Relaxed surfaces of Sr3NiPd8 (R3m)

Miller indices refer to the conventional cell with roughly a = 5.4 Å, c = 25.9 Å. A slab's termination, or an adsorbate's site, needn't be the most stable one. Unless it was free, the lattice is the bulk crystal's, which may come from another functional.

A (0001) slab (4 Ni, 32 Pd and 12 Sr atoms, net moment 0.1 μB), relaxed in PBEsol with the first 30 atoms held:
48
Lattice="5.419 0 0 0 9.386 0 0 0 32.8383" pbc="T T F"
Sr 0 0 12.07
Pd 2.71 1.564 12.059
Ni 0 3.129 12.086
Sr 2.71 4.693 12.07
Pd 0 6.257 12.059
Ni 2.71 7.822 12.086
Pd 1.336 2.357 14.18
Pd 4.083 2.357 14.18
Pd 0 4.671 14.18
Pd 1.374 7.05 14.18
Pd 4.045 7.05 14.18
Pd 2.71 9.364 14.18
Sr 0 0 15.731
Sr 2.71 4.693 15.731
Pd 2.71 1.564 16.419
Pd 0 6.257 16.419
Sr 0 3.129 17.133
Sr 2.71 7.822 17.133
Pd 1.365 0.788 18.676
Pd 4.054 0.788 18.676
Pd 2.71 3.117 18.676
Pd 1.345 5.481 18.676
Pd 4.074 5.481 18.676
Pd 0 7.81 18.676
Pd 0 0 20.779
Ni 2.71 1.564 20.805
Sr 0 3.129 20.789
Pd 2.71 4.693 20.779
Ni 0 6.257 20.805
Sr 2.71 7.822 20.789
Pd 2.71 7.804 7.81
Sr 0 9.353 8.326
Sr 2.71 4.715 8.392
Pd 2.71 0.002 9.964
Pd 1.335 2.363 9.972
Pd 4.084 2.363 9.972
Pd 0 4.659 9.987
Pd 1.36 7.033 9.978
Pd 4.059 7.033 9.978
Pd 1.368 0.78 22.884
Pd 4.051 0.78 22.884
Pd 2.71 3.089 22.886
Pd 1.329 5.503 22.875
Pd 4.09 5.503 22.875
Pd 0 7.818 22.875
Sr 0 3.169 24.531
Sr 2.71 7.793 24.47
Pd 2.71 4.709 25.02

A (0001) slab (2 Ni, 16 Pd and 6 Sr atoms), relaxed in PBEsol with the first 12 atoms held:
24
Lattice="5.419 0 0 -2.7095 4.693 0 0 0 32.1506" pbc="T T F"
Sr 0 0 12.07
Pd 2.71 1.564 12.059
Ni 0 3.129 12.086
Pd -1.336 2.357 14.18
Pd 1.336 2.357 14.18
Pd 0 4.671 14.18
Sr 0 0 15.731
Pd 2.71 1.564 16.419
Sr 0 3.129 17.133
Pd 1.365 0.788 18.676
Pd 4.054 0.788 18.676
Pd 2.71 3.117 18.676
Pd 0 3.129 7.829
Sr 0 0 8.262
Pd -1.349 2.35 9.983
Pd 1.349 2.35 9.983
Pd 0 4.686 9.983
Pd 0 0 20.781
Ni 2.71 1.564 20.801
Sr 0 3.129 20.754
Pd 1.369 0.79 22.885
Pd 4.05 0.79 22.885
Pd 2.71 3.112 22.885
Sr 0 3.129 24.384

A (10-11) slab (6 Ni, 48 Pd and 18 Sr atoms), relaxed in PBEsol with the first 28 atoms held:
72
Lattice="5.419 0 0 0 17.7167 0 0 0 28.8732" pbc="T T F"
Sr 2.71 8.855 11.935
Sr 0 17.714 11.935
Pd 0 6.778 12.319
Pd 2.71 15.636 12.319
Sr 2.71 5.257 12.58
Sr 0 14.115 12.58
Ni 2.71 0.289 13.472
Ni 0 9.148 13.472
Pd 1.374 2.486 13.861
Pd 4.045 2.486 13.861
Pd 1.336 11.345 13.861
Pd 4.083 11.345 13.861
Pd 0 4.83 14.246
Pd 2.71 13.689 14.246
Pd 1.345 7.189 14.612
Pd 4.074 7.189 14.612
Pd 1.365 16.048 14.612
Pd 4.054 16.048 14.612
Pd 0 0.539 15.016
Pd 2.71 9.398 15.016
Sr 2.71 4.43 15.907
Sr 0 13.288 15.907
Pd 0 2.906 16.203
Pd 2.71 11.765 16.203
Sr 2.71 0.826 16.554
Sr 0 9.684 16.554
Pd 2.71 7.607 16.938
Pd 0 16.465 16.938
Pd 2.71 6.06 7.828
Pd 0 14.918 7.828
Sr 0 4.424 7.869
Sr 2.71 13.282 7.869
Ni 2.71 8.3 9.14
Ni 0 17.159 9.14
Pd 1.314 1.641 9.256
Pd 4.105 1.641 9.256
Pd 1.396 10.499 9.256
Pd 4.023 10.499 9.256
Pd 2.71 3.933 9.537
Pd 0 12.792 9.537
Pd 1.353 6.235 10.061
Pd 4.066 6.235 10.061
Pd 1.356 15.093 10.061
Pd 4.063 15.093 10.061
Pd 0 8.467 10.154
Pd 2.71 17.325 10.154
Sr 0 3.539 11.275
Sr 2.71 12.397 11.275
Pd 2.71 1.986 11.565
Pd 0 10.844 11.565
Sr 0 6.078 17.2
Sr 2.71 14.936 17.2
Ni 0 1.114 18.008
Ni 2.71 9.972 18.008
Pd 1.329 3.348 18.503
Pd 4.09 3.348 18.503
Pd 1.38 12.206 18.503
Pd 4.039 12.206 18.503
Pd 2.71 5.696 18.928
Pd 0 14.554 18.928
Pd 1.356 8.032 19.199
Pd 4.063 8.032 19.199
Pd 1.353 16.89 19.199
Pd 4.066 16.89 19.199
Pd 2.71 1.352 19.627
Pd 0 10.21 19.627
Sr 0 5.527 20.626
Sr 2.71 14.385 20.626
Pd 2.71 3.757 20.784
Pd 0 12.615 20.784
Sr 0 1.546 20.863
Sr 2.71 10.405 20.863

A (10-14) slab (6 Ni, 48 Pd and 18 Sr atoms), relaxed in PBEsol with the first 24 atoms held:
72
Lattice="5.419 0 0 0 21.4642 0 0 0 26.3845" pbc="T T F"
Sr 0 7.759 11.513
Sr 0 18.491 11.513
Pd 0 1.813 11.929
Pd 0 12.545 11.929
Pd 0 4.461 11.981
Pd 0 15.193 11.981
Pd 1.365 10.378 12.515
Pd 4.054 10.378 12.515
Pd 1.365 21.11 12.515
Pd 4.054 21.11 12.515
Sr 2.71 2.734 13.194
Pd 2.71 8.091 13.2
Sr 2.71 13.466 13.194
Pd 2.71 18.824 13.2
Pd 1.336 5.81 13.861
Pd 4.083 5.81 13.861
Pd 1.336 16.542 13.861
Pd 4.083 16.542 13.861
Pd 0 1.024 14.435
Pd 0 11.756 14.435
Ni 0 3.659 14.455
Ni 0 14.391 14.455
Sr 0 8.445 14.872
Sr 0 19.177 14.872
Sr 2.71 4.799 7.757
Sr 2.71 15.532 7.757
Pd 2.71 9.671 8.094
Pd 2.71 20.403 8.094
Pd 2.71 1.523 8.342
Pd 2.71 12.255 8.342
Pd 1.349 7.496 8.798
Pd 4.07 7.496 8.798
Pd 1.349 18.228 8.798
Pd 4.07 18.228 8.798
Sr 0 0.061 9.267
Sr 0 10.793 9.267
Pd 0 5.288 9.378
Pd 0 16.02 9.378
Pd 1.366 3.066 10.029
Pd 4.053 3.066 10.029
Pd 1.366 13.798 10.029
Pd 4.053 13.798 10.029
Pd 2.71 9.051 10.603
Pd 2.71 19.783 10.603
Ni 2.71 0.937 10.73
Ni 2.71 11.669 10.73
Sr 2.71 5.706 11.069
Sr 2.71 16.438 11.069
Sr 2.71 10.494 15.325
Sr 2.71 21.226 15.325
Pd 2.71 4.559 15.743
Pd 2.71 7.236 15.702
Pd 2.71 15.291 15.743
Pd 2.71 17.968 15.702
Pd 1.34 2.375 16.382
Pd 4.079 2.375 16.382
Pd 1.34 13.107 16.382
Pd 4.079 13.107 16.382
Pd 0 0.084 17.026
Pd 0 10.816 17.026
Sr 0 5.337 17.119
Sr 0 16.069 17.119
Pd 1.355 8.55 17.627
Pd 4.064 8.55 17.627
Pd 1.355 19.282 17.627
Pd 4.064 19.282 17.627
Ni 2.71 6.386 17.963
Ni 2.71 17.118 17.963
Pd 2.71 3.883 18.227
Pd 2.71 14.615 18.227
Sr 2.71 0.571 18.635
Sr 2.71 11.303 18.635

A (01-12) slab (6 Ni, 48 Pd and 18 Sr atoms), relaxed in PBEsol with the first 24 atoms held:
72
Lattice="5.419 0 0 0 18.527 0 0 0 27.2302" pbc="T T F"
Pd 2.71 0.516 12.147
Pd 1.336 2.779 12.117
Pd 4.083 2.779 12.117
Pd 2.71 9.779 12.147
Pd 1.336 12.043 12.117
Pd 4.083 12.043 12.117
Sr 0 5.819 12.389
Sr 0 15.083 12.389
Pd 2.71 7.268 12.921
Pd 2.71 16.532 12.921
Pd 2.71 4.619 13.62
Sr 0 9.26 13.623
Pd 2.71 13.883 13.62
Sr 0 18.524 13.623
Pd 2.71 1.976 14.356
Pd 2.71 11.239 14.356
Sr 0 3.443 14.86
Sr 0 12.707 14.86
Pd 1.365 6.481 15.113
Pd 4.054 6.481 15.113
Ni 2.71 8.747 15.101
Pd 1.365 15.745 15.113
Pd 4.054 15.745 15.113
Ni 2.71 18.011 15.101
Sr 2.71 7.291 7.716
Sr 2.71 16.555 7.716
Pd 1.377 4.387 7.837
Pd 4.042 4.387 7.837
Pd 1.377 13.65 7.837
Pd 4.042 13.65 7.837
Pd 0 2.06 7.934
Pd 0 11.324 7.934
Pd 0 8.845 8.51
Pd 0 18.108 8.51
Sr 2.71 1.651 9.222
Pd 0 6.253 9.176
Sr 2.71 10.914 9.222
Pd 0 15.516 9.176
Pd 0 3.638 10.022
Pd 0 12.902 10.022
Sr 2.71 5.083 10.466
Sr 2.71 14.347 10.466
Ni 0 1.1 10.602
Ni 0 10.364 10.602
Pd 1.363 8.073 10.656
Pd 4.056 8.073 10.656
Pd 1.363 17.336 10.656
Pd 4.056 17.336 10.656
Pd 1.384 1.191 16.602
Pd 4.035 1.191 16.602
Pd 0 8.164 16.632
Pd 1.384 10.454 16.602
Pd 4.035 10.454 16.602
Pd 0 17.427 16.632
Sr 2.71 4.184 16.791
Sr 2.71 13.447 16.791
Pd 0 5.562 17.193
Pd 0 14.826 17.193
Sr 2.71 7.651 17.991
Sr 2.71 16.914 17.991
Pd 0 3.007 18.137
Pd 0 12.27 18.137
Pd 0 0.369 18.816
Pd 0 9.633 18.816
Ni 0 7.173 19.096
Ni 0 16.437 19.096
Pd 1.369 5.015 19.408
Pd 4.05 5.015 19.408
Pd 1.369 14.278 19.408
Pd 4.05 14.278 19.408
Sr 2.71 2.012 19.537
Sr 2.71 11.275 19.537
